Relaxed crystal structures

InAs4Te7 (P-3m1), relaxed in r2SCAN+rVV10:
{"group": "P-3m1", "cell": {"a": 4.096, "c": 23.395}, "sites": [["In", "1a", 0, 0, 0], ["As", "2d", "1/3", "2/3", 0.16], ["As", "2d", "1/3", "2/3", 0.422], ["Te", "1b", 0, 0, 0.5], ["Te", "2c", 0, 0, 0.2269], ["Te", "2d", "1/3", "2/3", 0.6454], ["Te", "2d", "1/3", "2/3", 0.9195]]}

InSb4Se7 (P-3m1), relaxed in r2SCAN+rVV10:
{"group": "P-3m1", "cell": {"a": 4.042, "c": 22.661}, "sites": [["In", "1a", 0, 0, 0], ["Sb", "2d", "1/3", "2/3", 0.1583], ["Sb", "2d", "1/3", "2/3", 0.4174], ["Se", "1b", 0, 0, 0.5], ["Se", "2c", 0, 0, 0.2259], ["Se", "2d", "1/3", "2/3", 0.6506], ["Se", "2d", "1/3", "2/3", 0.9257]]}
